Relaxed structures from a DFT study of the Si-terminated fluorite CoSi2(111) / 8.2 O atoms per nm² / Si-terminated fluorite CoSi2(111) junction

They can include metastable forms and reference structures, such as a clean host or a free molecule. Learned potentials proposed many of the starting structures, and made any amorphous part.

The stack (Co42O5Si84), relaxed in r2SCAN under constraints:
131
Lattice="6.5102 0 0 -3.2551 9.3966 0 0 0 40" pbc="T T F"
Si 2.17 0 6.5
Si 5.425 1.879 6.5
Si 2.17 3.759 6.5
Si -1.085 5.638 6.5
Si 2.17 7.517 6.5
Co 0 0 7.267
Co 3.255 1.879 7.267
Co 0 3.759 7.267
Co 3.255 5.638 7.267
Co 0 7.517 7.267
Si 4.34 0 8.034
Si 1.085 1.879 8.034
Si 4.34 3.759 8.034
Si 1.085 5.638 8.034
Si -2.17 7.517 8.034
Si 0 0 9.569
Si 3.255 1.879 9.569
Si 0 3.759 9.569
Si 3.255 5.638 9.569
Si 0 7.517 9.569
Co 4.34 0 10.336
Co 1.085 1.879 10.336
Co 4.34 3.759 10.336
Co 1.085 5.638 10.336
Co -2.17 7.517 10.336
Si 2.17 0 11.103
Si 5.425 1.879 11.103
Si 2.17 3.759 11.103
Si -1.085 5.638 11.103
Si 2.17 7.517 11.103
Si 4.325 0.014 12.641
Si 1.08 1.882 12.642
Si 4.338 3.743 12.644
Si 1.099 5.658 12.634
Si -2.169 7.516 12.63
Co 2.137 0.003 13.43
Co 5.432 1.866 13.427
Co 2.163 3.769 13.393
Co -1.072 5.619 13.385
Co 2.18 7.551 13.419
Si 3.24 1.879 14.148
Si 3.259 5.665 14.123
Si 0.004 7.521 14.079
Si 0.006 3.746 14.183
Si 3.247 9.396 14.252
Si -1.056 5.624 15.65
Si 2.114 0.031 15.733
Si 5.449 1.824 15.706
Si 2.137 3.785 15.654
Si 2.187 7.542 15.732
Co -0.056 7.522 16.308
Co 3.291 5.694 16.372
Co 3.258 1.928 16.459
Co 0.016 3.724 16.576
Co 6.468 0.017 16.712
Si 4.355 3.774 16.895
Si 1.055 5.727 17.075
Si 0.981 9.323 17.155
Si 1.154 1.869 17.296
Si -2.067 7.537 17.426
O 3.713 4.646 18.188
O 1.567 5.982 18.647
Si 3.324 1.893 18.68
Si -0.143 3.367 18.748
Si 0.334 0.05 18.933
O 3.719 0.172 18.852
O 4.912 2.414 19.233
Si 3.12 5.826 19.169
O -0.453 4.685 19.689
Co 1.39 1.985 19.793
Co -2.203 7.55 19.915
Si -0.65 9.308 20.243
Si -1.011 5.773 20.794
Si 5.365 1.896 20.876
Si 2.295 3.765 20.9
Si 2.183 7.603 20.893
Co 0.092 0.108 21.284
Co 0.086 3.703 21.44
Co 3.337 5.666 21.404
Co 0.046 7.573 21.495
Co 3.2 1.784 21.572
Si 4.428 0.027 22.286
Si 4.392 3.756 22.283
Si 1.134 5.663 22.273
Si -2.123 7.601 22.324
Si 1.087 1.903 22.354
Si 0.067 0.04 23.769
Si 3.312 1.904 23.842
Si 0.061 3.793 23.787
Si 3.322 5.673 23.789
Si 0.057 7.549 23.804
Co 4.431 0.024 24.547
Co 4.405 3.793 24.542
Co 1.148 5.67 24.538
Co 1.128 1.911 24.576
Co -2.123 7.56 24.556
Si 2.244 0.03 25.331
Si 5.475 1.918 25.337
Si 2.232 3.793 25.329
Si -1.025 5.677 25.325
Si 2.226 7.538 25.337
Si 4.401 0.034 26.862
Si 1.146 1.913 26.862
Si 4.401 3.793 26.862
Si 1.146 5.672 26.862
Si -2.109 7.551 26.862
Co 2.231 0.034 27.629
Co 5.486 1.913 27.629
Co 2.231 3.793 27.629
Co -1.024 5.672 27.629
Co 2.231 7.551 27.629
Si 0.061 0.034 28.397
Si 3.316 1.913 28.397
Si 0.061 3.793 28.397
Si 3.316 5.672 28.397
Si 0.061 7.551 28.397
Si 2.231 0.034 29.931
Si 5.486 1.913 29.931
Si 2.231 3.793 29.931
Si -1.024 5.672 29.931
Si 2.231 7.551 29.931
Co 0.061 0.034 30.698
Co 3.316 1.913 30.698
Co 0.061 3.793 30.698
Co 3.316 5.672 30.698
Co 0.061 7.551 30.698
Si 4.401 0.034 31.465
Si 1.146 1.913 31.465
Si 4.401 3.793 31.465
Si 1.146 5.672 31.465
Si -2.109 7.551 31.465

The stack (Co42O5Si84), relaxed in r2SCAN under constraints:
131
Lattice="6.5102 0 0 -3.2551 9.3966 0 0 0 40" pbc="T T F"
Si 2.17 0 6.5
Si 5.425 1.879 6.5
Si 2.17 3.759 6.5
Si -1.085 5.638 6.5
Si 2.17 7.517 6.5
Co 0 0 7.267
Co 3.255 1.879 7.267
Co 0 3.759 7.267
Co 3.255 5.638 7.267
Co 0 7.517 7.267
Si 4.34 0 8.034
Si 1.085 1.879 8.034
Si 4.34 3.759 8.034
Si 1.085 5.638 8.034
Si -2.17 7.517 8.034
Si 0 0 9.569
Si 3.255 1.879 9.569
Si 0 3.759 9.569
Si 3.255 5.638 9.569
Si 0 7.517 9.569
Co 4.34 0 10.336
Co 1.085 1.879 10.336
Co 4.34 3.759 10.336
Co 1.085 5.638 10.336
Co -2.17 7.517 10.336
Si 2.17 0 11.103
Si 5.425 1.879 11.103
Si 2.17 3.759 11.103
Si -1.085 5.638 11.103
Si 2.17 7.517 11.103
Si 1.087 1.883 12.633
Si 4.33 3.761 12.627
Si 1.066 5.642 12.635
Si -2.162 7.517 12.637
Si 1.103 9.393 12.639
Co 2.189 0.001 13.401
Co 5.416 1.89 13.416
Co 2.154 3.775 13.408
Co -1.098 5.627 13.434
Co 2.181 7.504 13.414
Si 0.01 0.025 14.122
Si 3.258 1.888 14.157
Si -0.013 3.742 14.187
Si 3.252 5.631 14.193
Si -0.002 7.521 14.156
Si 2.163 3.766 15.631
Si 2.194 0.036 15.672
Si 5.425 1.905 15.717
Si -1.119 5.564 15.69
Si 2.201 7.525 15.655
Co 0.032 0.007 16.371
Co 3.194 1.961 16.45
Co 0.025 7.512 16.529
Co 0.01 3.747 16.579
Co 3.288 5.622 16.668
Si 1.101 5.614 16.895
Si 4.329 0.107 17.04
Si -2.139 7.492 17.019
Si 4.364 3.69 17.319
Si 1.094 1.846 17.371
Co 2.071 3.863 18.114
O -2.725 8.487 18.229
O 4.785 0.347 18.629
Si 0.141 7.31 18.64
Si -0.075 3.993 18.954
Si 2.933 5.78 19.007
Si 6.355 0.279 19.136
O -0.55 5.857 19.24
O 1.723 7.125 19.272
O -0.479 8.35 19.739
Co 0.995 2.03 19.8
Si 2.25 3.913 20.533
Si 2.212 0.184 20.749
Si 5.346 2.07 20.817
Si -1.008 5.758 20.931
Si 2.183 7.644 20.926
Co 0.019 0.165 21.347
Co 3.34 5.781 21.317
Co 3.213 2.045 21.422
Co 0.048 3.844 21.367
Co 0.026 7.667 21.639
Si 4.337 3.894 22.21
Si 1.148 5.73 22.207
Si 4.345 0.199 22.253
Si 1.089 2.023 22.297
Si -2.158 7.695 22.252
Si 0.008 0.151 23.749
Si 3.26 2.037 23.745
Si 0.022 3.902 23.731
Si 3.283 5.777 23.714
Si 0.02 7.651 23.843
Co 4.359 0.164 24.518
Co 1.091 2.026 24.535
Co 4.368 3.908 24.491
Co 1.123 5.76 24.495
Co -2.179 7.66 24.514
Si 2.181 0.145 25.285
Si 5.437 2.04 25.289
Si 2.203 3.895 25.285
Si -1.066 5.782 25.278
Si 2.173 7.659 25.285
Si 4.356 0.15 26.819
Si 1.101 2.029 26.819
Si 4.356 3.909 26.819
Si 1.101 5.788 26.819
Si -2.154 7.667 26.819
Co 2.186 0.15 27.586
Co 5.441 2.029 27.586
Co 2.186 3.909 27.586
Co -1.069 5.788 27.586
Co 2.186 7.667 27.586
Si 0.016 0.15 28.353
Si 3.271 2.029 28.353
Si 0.016 3.909 28.353
Si 3.271 5.788 28.353
Si 0.016 7.667 28.353
Si 2.186 0.15 29.887
Si 5.441 2.029 29.887
Si 2.186 3.909 29.887
Si -1.069 5.788 29.887
Si 2.186 7.667 29.887
Co 0.016 0.15 30.655
Co 3.271 2.029 30.655
Co 0.016 3.909 30.655
Co 3.271 5.788 30.655
Co 0.016 7.667 30.655
Si 4.356 0.15 31.422
Si 1.101 2.029 31.422
Si 4.356 3.909 31.422
Si 1.101 5.788 31.422
Si -2.154 7.667 31.422

The stack (Co42O5Si84), relaxed in r2SCAN under constraints:
131
Lattice="6.5102 0 0 -3.2551 9.3966 0 0 0 40" pbc="T T F"
Si 2.17 0 6.5
Si 5.425 1.879 6.5
Si 2.17 3.759 6.5
Si -1.085 5.638 6.5
Si 2.17 7.517 6.5
Co 0 0 7.267
Co 3.255 1.879 7.267
Co 0 3.759 7.267
Co 3.255 5.638 7.267
Co 0 7.517 7.267
Si 4.34 0 8.034
Si 1.085 1.879 8.034
Si 4.34 3.759 8.034
Si 1.085 5.638 8.034
Si -2.17 7.517 8.034
Si 0 0 9.569
Si 3.255 1.879 9.569
Si 0 3.759 9.569
Si 3.255 5.638 9.569
Si 0 7.517 9.569
Co 4.34 0 10.336
Co 1.085 1.879 10.336
Co 4.34 3.759 10.336
Co 1.085 5.638 10.336
Co -2.17 7.517 10.336
Si 2.17 0 11.103
Si 5.425 1.879 11.103
Si 2.17 3.759 11.103
Si -1.085 5.638 11.103
Si 2.17 7.517 11.103
Si 1.091 1.875 12.627
Si 4.354 3.749 12.626
Si 1.071 5.657 12.633
Si -2.181 7.53 12.636
Si 1.085 9.378 12.646
Co 5.424 1.853 13.42
Co 2.183 3.783 13.374
Co -1.106 5.65 13.414
Co -1.084 9.393 13.417
Co 2.172 7.514 13.452
Si 3.258 1.878 14.143
Si -0.008 3.752 14.076
Si 0.012 0.005 14.199
Si 3.263 5.649 14.197
Si -0.015 7.524 14.18
Si 2.235 3.787 15.591
Si 2.168 0.019 15.709
Si 5.411 1.854 15.726
Si -1.122 5.57 15.686
Si 2.195 7.53 15.72
Co 0.079 3.701 16.301
Co 3.164 1.938 16.423
Co 0.001 7.508 16.554
Co -3.21 9.362 16.573
Co 3.302 5.593 16.685
Si 1.07 5.576 16.865
Si 4.313 0.1 17.124
Si -2.185 7.512 17.131
Si 4.378 3.649 17.21
Si 1.107 1.834 17.418
Co 1.936 3.884 18.089
Si 0.15 7.267 18.648
O 4.687 0.407 18.732
O 5.028 3.564 18.738
Si 6.359 0.288 18.939
Si 2.964 5.768 19.005
Si 0.035 4.058 19.191
O 1.759 7.12 19.24
O -0.478 5.821 19.307
O -0.493 8.29 19.743
Co 1.083 2.009 19.873
Si 2.346 3.867 20.535
Si 2.281 0.173 20.724
Si 5.457 2.036 20.849
Si 2.245 7.608 20.891
Si -0.937 5.724 21.007
Co 0.098 0.106 21.264
Co 3.393 5.748 21.328
Co 3.309 2.008 21.459
Co 0.153 3.824 21.477
Co 0.09 7.646 21.65
Si 4.434 0.159 22.245
Si 4.418 3.859 22.234
Si 1.17 1.969 22.318
Si 1.232 5.72 22.25
Si -2.1 7.67 22.254
Si 0.09 0.113 23.727
Si 3.362 5.746 23.732
Si 3.347 2.001 23.768
Si 0.112 3.868 23.796
Si 0.107 7.621 23.855
Co 4.454 0.13 24.522
Co 4.443 3.878 24.518
Co 1.207 5.742 24.535
Co -2.097 7.633 24.52
Co 1.178 1.969 24.556
Si 2.277 0.103 25.305
Si 5.52 2.005 25.306
Si 2.278 3.857 25.306
Si -0.986 5.756 25.295
Si 2.263 7.634 25.306
Si 4.441 0.116 26.838
Si 1.186 1.995 26.838
Si 4.441 3.874 26.838
Si 1.186 5.754 26.838
Si -2.069 7.633 26.838
Co 2.271 0.116 27.605
Co 5.526 1.995 27.605
Co 2.271 3.874 27.605
Co -0.984 5.754 27.605
Co 2.271 7.633 27.605
Si 0.101 0.116 28.372
Si 3.356 1.995 28.372
Si 0.101 3.874 28.372
Si 3.356 5.754 28.372
Si 0.101 7.633 28.372
Si 2.271 0.116 29.907
Si 5.526 1.995 29.907
Si 2.271 3.874 29.907
Si -0.984 5.754 29.907
Si 2.271 7.633 29.907
Co 0.101 0.116 30.674
Co 3.356 1.995 30.674
Co 0.101 3.874 30.674
Co 3.356 5.754 30.674
Co 0.101 7.633 30.674
Si 4.441 0.116 31.441
Si 1.186 1.995 31.441
Si 4.441 3.874 31.441
Si 1.186 5.754 31.441
Si -2.069 7.633 31.441

The stack (Co42O5Si84), relaxed in r2SCAN under constraints:
131
Lattice="6.5102 0 0 -3.2551 9.3966 0 0 0 40" pbc="T T F"
Si 2.17 0 6.5
Si 5.425 1.879 6.5
Si 2.17 3.759 6.5
Si -1.085 5.638 6.5
Si 2.17 7.517 6.5
Co 0 0 7.267
Co 3.255 1.879 7.267
Co 0 3.759 7.267
Co 3.255 5.638 7.267
Co 0 7.517 7.267
Si 4.34 0 8.034
Si 1.085 1.879 8.034
Si 4.34 3.759 8.034
Si 1.085 5.638 8.034
Si -2.17 7.517 8.034
Si 0 0 9.569
Si 3.255 1.879 9.569
Si 0 3.759 9.569
Si 3.255 5.638 9.569
Si 0 7.517 9.569
Co 4.34 0 10.336
Co 1.085 1.879 10.336
Co 4.34 3.759 10.336
Co 1.085 5.638 10.336
Co -2.17 7.517 10.336
Si 2.17 0 11.103
Si 5.425 1.879 11.103
Si 2.17 3.759 11.103
Si -1.085 5.638 11.103
Si 2.17 7.517 11.103
Si 4.343 0.013 12.638
Si 1.072 1.876 12.632
Si 4.337 3.766 12.631
Si 1.079 5.64 12.633
Si -2.147 7.519 12.641
Co 2.185 0.009 13.433
Co 2.152 3.758 13.376
Co -1.062 5.631 13.439
Co 2.171 7.517 13.38
Co 5.402 1.905 13.455
Si -0.002 0.011 14.082
Si 3.258 5.629 14.108
Si 3.247 1.893 14.194
Si -0.011 3.748 14.211
Si 0.007 7.535 14.183
Si 2.096 3.699 15.588
Si 2.214 7.5 15.633
Si 2.204 0.08 15.746
Si -1.077 5.615 15.719
Si 5.398 1.949 15.774
Co 3.254 9.385 16.313
Co 3.262 5.482 16.376
Co 3.16 2.012 16.595
Co 0.054 7.568 16.564
Co 0.067 3.739 16.669
Si 1.142 5.652 16.907
Si -2.187 7.534 16.995
Si 4.435 0.109 17.155
Si 0.968 1.686 17.446
Si 4.422 3.768 17.418
Co 2.141 4.016 18.253
O 3.931 7.025 18.516
Si 0.113 7.339 18.683
O 4.453 0.663 18.851
Si 3.162 1.896 18.875
Si -0.132 3.984 18.977
Si 2.902 5.922 19.17
O -0.415 5.86 19.327
O 1.661 7.276 19.406
O -0.629 8.332 19.695
Co 1.055 1.945 19.78
Co 4.247 3.635 19.887
Si 5.307 1.549 20.248
Si 2.003 0.03 20.709
Si 2.057 3.809 20.668
Si -1.12 5.639 20.894
Si 2.041 7.54 21.081
Co 3.145 1.846 21.342
Co -0.112 3.702 21.34
Co 3.234 5.63 21.385
Co 6.468 0.033 21.506
Si 4.275 0.084 22.223
Si 0.995 5.594 22.209
Si -2.186 7.54 22.235
Si 0.998 1.927 22.286
Si 4.238 3.681 22.269
Si 3.14 1.895 23.735
Si -0.115 3.748 23.735
Si 6.4 0.033 23.788
Si 3.163 5.628 23.758
Si -0.125 7.548 23.796
Co 0.957 5.669 24.434
Co 4.213 0.002 24.476
Co 0.989 1.906 24.531
Co 4.233 3.755 24.515
Co -2.283 7.52 24.495
Si 2.053 0.011 25.299
Si 5.314 1.877 25.283
Si 2.056 3.796 25.284
Si -1.198 5.639 25.293
Si 2.062 7.523 25.289
Si 4.226 0.017 26.813
Si 0.971 1.897 26.813
Si 4.226 3.776 26.813
Si 0.971 5.655 26.813
Si -2.284 7.535 26.813
Co 2.056 0.017 27.58
Co 5.311 1.897 27.58
Co 2.056 3.776 27.58
Co -1.199 5.655 27.58
Co 2.056 7.535 27.58
Si 6.396 0.017 28.347
Si 3.141 1.897 28.347
Si -0.114 3.776 28.347
Si 3.141 5.655 28.347
Si -0.114 7.535 28.347
Si 2.056 0.017 29.881
Si 5.311 1.897 29.881
Si 2.056 3.776 29.881
Si -1.199 5.655 29.881
Si 2.056 7.535 29.881
Co 6.396 0.017 30.649
Co 3.141 1.897 30.649
Co -0.114 3.776 30.649
Co 3.141 5.655 30.649
Co -0.114 7.535 30.649
Si 4.226 0.017 31.416
Si 0.971 1.897 31.416
Si 4.226 3.776 31.416
Si 0.971 5.655 31.416
Si -2.284 7.535 31.416

The stack (Co42O5Si84), relaxed in r2SCAN under constraints:
131
Lattice="6.5102 0 0 -3.2551 9.3966 0 0 0 40" pbc="T T F"
Si 2.17 0 6.5
Si 5.425 1.879 6.5
Si 2.17 3.759 6.5
Si -1.085 5.638 6.5
Si 2.17 7.517 6.5
Co 0 0 7.267
Co 3.255 1.879 7.267
Co 0 3.759 7.267
Co 3.255 5.638 7.267
Co 0 7.517 7.267
Si 4.34 0 8.034
Si 1.085 1.879 8.034
Si 4.34 3.759 8.034
Si 1.085 5.638 8.034
Si -2.17 7.517 8.034
Si 0 0 9.569
Si 3.255 1.879 9.569
Si 0 3.759 9.569
Si 3.255 5.638 9.569
Si 0 7.517 9.569
Co 4.34 0 10.336
Co 1.085 1.879 10.336
Co 4.34 3.759 10.336
Co 1.085 5.638 10.336
Co -2.17 7.517 10.336
Si 2.17 0 11.103
Si 5.425 1.879 11.103
Si 2.17 3.759 11.103
Si -1.085 5.638 11.103
Si 2.17 7.517 11.103
Si 4.326 0.012 12.64
Si 1.068 1.88 12.644
Si 4.332 3.744 12.644
Si 1.099 5.655 12.63
Si -2.17 7.525 12.628
Co 2.143 0.016 13.436
Co 5.419 1.865 13.432
Co 2.153 3.761 13.394
Co -1.071 5.627 13.379
Co 2.179 7.546 13.415
Si 3.255 5.654 14.11
Si 0.004 7.528 14.07
Si 3.236 1.885 14.176
Si -0.003 3.746 14.171
Si 3.247 9.394 14.245
Si -1.05 5.655 15.636
Si 2.129 0.045 15.738
Si 5.424 1.82 15.711
Si 2.113 3.812 15.662
Si 2.171 7.544 15.725
Co -0.048 7.527 16.293
Co 3.306 5.677 16.411
Co 3.225 1.967 16.515
Co 0.003 3.712 16.568
Co 3.206 9.385 16.685
Si 4.351 3.821 16.794
Si 1.057 5.706 17.079
Si 0.984 9.382 17.198
Si 1.123 1.814 17.316
Si -2.068 7.479 17.361
Si 3.193 2.413 18.719
Si -0.219 3.261 18.733
Si 3.095 5.786 18.699
O 1.436 6.037 18.686
O 0.561 9.15 18.79
Si -2.931 9.31 18.905
O 4.888 2.27 19.188
O 3.011 4.097 19.237
O -0.562 4.582 19.656
Co 1.313 1.777 19.803
Co -2.283 7.373 19.871
Si -0.579 9.18 20.01
Si 5.361 1.761 20.822
Si -1.091 5.676 20.788
Si 2.311 3.7 20.867
Si 2.155 7.414 20.86
Co -3.19 9.358 21.279
Co 0.09 3.605 21.367
Co 3.18 1.65 21.492
Co -0.032 7.519 21.47
Co 3.318 5.605 21.62
Si 1.085 5.586 22.239
Si 1.062 1.781 22.304
Si 4.376 3.64 22.257
Si -2.161 7.524 22.329
Si 1.169 9.301 22.25
Si 0.043 3.68 23.739
Si -3.219 9.324 23.748
Si 3.29 1.787 23.788
Si 0.02 7.44 23.785
Si 3.29 5.55 23.853
Co 1.107 1.799 24.536
Co 4.393 3.655 24.522
Co 1.1 5.551 24.522
Co 1.145 9.309 24.521
Co -2.152 7.455 24.565
Si 5.458 1.791 25.316
Si 2.207 3.673 25.305
Si -1.061 5.557 25.314
Si 2.186 7.424 25.319
Si -1.033 9.323 25.316
Si 1.12 1.8 26.845
Si 4.375 3.679 26.845
Si 1.12 5.559 26.845
Si -2.135 7.438 26.845
Si 1.12 9.317 26.845
Co 5.46 1.8 27.612
Co 2.205 3.679 27.612
Co -1.05 5.559 27.612
Co 2.205 7.438 27.612
Co -1.05 9.317 27.612
Si 3.29 1.8 28.379
Si 0.035 3.679 28.379
Si 3.29 5.559 28.379
Si 0.035 7.438 28.379
Si -3.22 9.317 28.379
Si 5.46 1.8 29.913
Si 2.205 3.679 29.913
Si -1.05 5.559 29.913
Si 2.205 7.438 29.913
Si -1.05 9.317 29.913
Co 3.29 1.8 30.681
Co 0.035 3.679 30.681
Co 3.29 5.559 30.681
Co 0.035 7.438 30.681
Co -3.22 9.317 30.681
Si 1.12 1.8 31.448
Si 4.375 3.679 31.448
Si 1.12 5.559 31.448
Si -2.135 7.438 31.448
Si 1.12 9.317 31.448

The stack (Co42O5Si84), relaxed in r2SCAN under constraints:
131
Lattice="6.5102 0 0 -3.2551 9.3966 0 0 0 40" pbc="T T F"
Si 2.17 0 6.5
Si 5.425 1.879 6.5
Si 2.17 3.759 6.5
Si -1.085 5.638 6.5
Si 2.17 7.517 6.5
Co 0 0 7.267
Co 3.255 1.879 7.267
Co 0 3.759 7.267
Co 3.255 5.638 7.267
Co 0 7.517 7.267
Si 4.34 0 8.034
Si 1.085 1.879 8.034
Si 4.34 3.759 8.034
Si 1.085 5.638 8.034
Si -2.17 7.517 8.034
Si 0 0 9.569
Si 3.255 1.879 9.569
Si 0 3.759 9.569
Si 3.255 5.638 9.569
Si 0 7.517 9.569
Co 4.34 0 10.336
Co 1.085 1.879 10.336
Co 4.34 3.759 10.336
Co 1.085 5.638 10.336
Co -2.17 7.517 10.336
Si 2.17 0 11.103
Si 5.425 1.879 11.103
Si 2.17 3.759 11.103
Si -1.085 5.638 11.103
Si 2.17 7.517 11.103
Si 1.086 1.874 12.63
Si 4.355 3.745 12.624
Si 1.075 5.654 12.631
Si -2.176 7.538 12.631
Si 1.078 9.376 12.64
Co 2.168 0.006 13.445
Co 5.412 1.847 13.428
Co 2.188 3.773 13.372
Co -1.102 5.652 13.404
Co 2.176 7.515 13.447
Si -0.001 3.748 14.067
Si 0.008 0.002 14.205
Si 3.251 1.881 14.173
Si 3.262 5.64 14.176
Si -0.011 7.531 14.166
Si 2.227 3.759 15.587
Si 2.148 0.051 15.734
Si 5.434 1.856 15.704
Si -1.108 5.62 15.653
Si 2.194 7.515 15.7
Co 0.069 3.735 16.304
Co 3.189 1.97 16.562
Co -0.004 7.525 16.553
Co 3.259 9.346 16.623
Co 3.296 5.587 16.678
Si 1.076 5.583 16.847
Si 4.319 0.079 17.095
Si 4.46 3.727 17.079
Si -2.189 7.502 17.117
Si 1.04 1.854 17.31
Co 1.96 3.862 18.096
Si 0.102 7.177 18.635
O 4.912 3.357 18.745
O 4.615 0.668 18.76
Si 6.373 0.385 18.951
Si 3.556 2.108 18.978
Si 2.937 5.782 18.995
Si 0.01 3.859 19.197
O 1.721 7.124 19.221
O -0.522 5.704 19.255
Co 1.317 1.964 19.728
O -0.511 8.24 19.704
Si 2.302 3.899 20.6
Si 2.277 0.067 20.771
Si 2.226 7.627 20.868
Si -0.96 5.633 20.96
Co 0.087 0.163 21.215
Co 3.362 1.963 21.297
Co 3.363 5.759 21.301
Co 0.128 3.703 21.425
Co 0.064 7.562 21.629
Si 4.432 0.135 22.176
Si 1.231 1.934 22.224
Si 4.419 3.792 22.15
Si 1.195 5.643 22.2
Si -2.134 7.652 22.197
Si 0.091 0.076 23.666
Si 3.369 1.944 23.685
Si 0.112 3.804 23.74
Si 3.367 5.689 23.678
Si 0.118 7.568 23.815
Co 4.459 0.081 24.463
Co 1.206 1.913 24.478
Co 4.444 3.817 24.454
Co 1.21 5.677 24.475
Co -2.093 7.585 24.46
Si 2.284 0.051 25.247
Si 5.544 1.951 25.246
Si 2.284 3.798 25.247
Si -0.987 5.7 25.235
Si 2.267 7.577 25.244
Si 4.449 0.059 26.777
Si 1.194 1.938 26.777
Si 4.449 3.817 26.777
Si 1.194 5.697 26.777
Si -2.061 7.576 26.777
Co 2.279 0.059 27.544
Co 5.534 1.938 27.544
Co 2.279 3.817 27.544
Co -0.976 5.697 27.544
Co 2.279 7.576 27.544
Si 0.109 0.059 28.311
Si 3.364 1.938 28.311
Si 0.109 3.817 28.311
Si 3.364 5.697 28.311
Si 0.109 7.576 28.311
Si 2.279 0.059 29.845
Si 5.534 1.938 29.845
Si 2.279 3.817 29.845
Si -0.976 5.697 29.845
Si 2.279 7.576 29.845
Co 0.109 0.059 30.613
Co 3.364 1.938 30.613
Co 0.109 3.817 30.613
Co 3.364 5.697 30.613
Co 0.109 7.576 30.613
Si 4.449 0.059 31.38
Si 1.194 1.938 31.38
Si 4.449 3.817 31.38
Si 1.194 5.697 31.38
Si -2.061 7.576 31.38

The stack (Co42O5Si84), relaxed in r2SCAN under constraints:
131
Lattice="6.5102 0 0 -3.2551 9.3966 0 0 0 40" pbc="T T F"
Si 2.17 0 6.5
Si 5.425 1.879 6.5
Si 2.17 3.759 6.5
Si -1.085 5.638 6.5
Si 2.17 7.517 6.5
Co 0 0 7.267
Co 3.255 1.879 7.267
Co 0 3.759 7.267
Co 3.255 5.638 7.267
Co 0 7.517 7.267
Si 4.34 0 8.034
Si 1.085 1.879 8.034
Si 4.34 3.759 8.034
Si 1.085 5.638 8.034
Si -2.17 7.517 8.034
Si 0 0 9.569
Si 3.255 1.879 9.569
Si 0 3.759 9.569
Si 3.255 5.638 9.569
Si 0 7.517 9.569
Co 4.34 0 10.336
Co 1.085 1.879 10.336
Co 4.34 3.759 10.336
Co 1.085 5.638 10.336
Co -2.17 7.517 10.336
Si 2.17 0 11.103
Si 5.425 1.879 11.103
Si 2.17 3.759 11.103
Si -1.085 5.638 11.103
Si 2.17 7.517 11.103
Si 4.355 0.011 12.642
Si 1.084 1.903 12.634
Si 4.333 3.751 12.632
Si 1.073 5.639 12.637
Si -2.159 7.508 12.637
Co 2.159 0.018 13.38
Co 5.445 1.894 13.431
Co 2.162 3.779 13.406
Co 2.194 7.512 13.402
Co -1.107 5.606 13.45
Si 3.267 1.898 14.14
Si -0.008 7.513 14.057
Si 0 0.008 14.181
Si 0.005 3.763 14.228
Si 3.248 5.638 14.22
Si 2.157 0.09 15.632
Si 2.167 3.785 15.65
Si 5.468 1.948 15.729
Si 2.175 7.532 15.657
Si -1.122 5.572 15.752
Co -0.018 7.561 16.247
Co 3.29 1.965 16.417
Co 3.245 9.383 16.582
Co 0.059 3.748 16.652
Co 3.186 5.626 16.658
Si 4.304 0.081 16.972
Si -2.16 7.499 16.96
Si 1.036 5.701 17.061
Si 1.18 1.829 17.153
Si 4.426 3.707 17.477
Co 2.19 3.666 18.113
O 0.395 8.457 18.145
O 0.43 5.966 18.699
O -1.778 7.209 18.655
Si 3.171 9.383 18.854
Si 0.028 4.186 18.993
Si 3.466 5.871 18.953
O 5.503 1.3 19.252
Si -0.19 7.452 19.286
O 1.464 0.35 19.381
Co 4.343 4.041 19.861
Si 2.057 3.804 20.494
Si 2.204 7.763 20.665
Si 5.288 1.976 20.757
Si 2.092 0.241 20.921
Si -1.173 5.782 21.054
Co -0.096 3.899 21.328
Co 3.149 5.781 21.296
Co -0.055 7.671 21.385
Co 3.195 2.122 21.521
Co 6.43 0.158 21.692
Si 4.248 0.182 22.248
Si 1.009 2.093 22.226
Si 1.068 5.763 22.209
Si 4.231 3.939 22.31
Si -2.263 7.674 22.254
Si -0.071 3.924 23.726
Si 3.169 5.807 23.734
Si 3.167 2.053 23.796
Si -0.071 7.685 23.76
Si 6.421 0.176 23.885
Co 4.24 0.165 24.535
Co 1.001 2.067 24.531
Co 4.269 3.948 24.537
Co 1.012 5.796 24.492
Co -2.25 7.67 24.518
Si 2.074 0.167 25.304
Si 5.334 2.059 25.31
Si 2.097 3.936 25.306
Si -1.145 5.811 25.3
Si 2.081 7.674 25.305
Si 4.259 0.176 26.835
Si 1.004 2.055 26.835
Si 4.259 3.934 26.835
Si 1.004 5.814 26.835
Si -2.251 7.693 26.835
Co 2.089 0.176 27.602
Co 5.344 2.055 27.602
Co 2.089 3.934 27.602
Co -1.166 5.814 27.602
Co 2.089 7.693 27.602
Si 6.429 0.176 28.37
Si 3.174 2.055 28.37
Si -0.081 3.934 28.37
Si 3.174 5.814 28.37
Si -0.081 7.693 28.37
Si 2.089 0.176 29.904
Si 5.344 2.055 29.904
Si 2.089 3.934 29.904
Si -1.166 5.814 29.904
Si 2.089 7.693 29.904
Co 6.429 0.176 30.671
Co 3.174 2.055 30.671
Co -0.081 3.934 30.671
Co 3.174 5.814 30.671
Co -0.081 7.693 30.671
Si 4.259 0.176 31.438
Si 1.004 2.055 31.438
Si 4.259 3.934 31.438
Si 1.004 5.814 31.438
Si -2.251 7.693 31.438
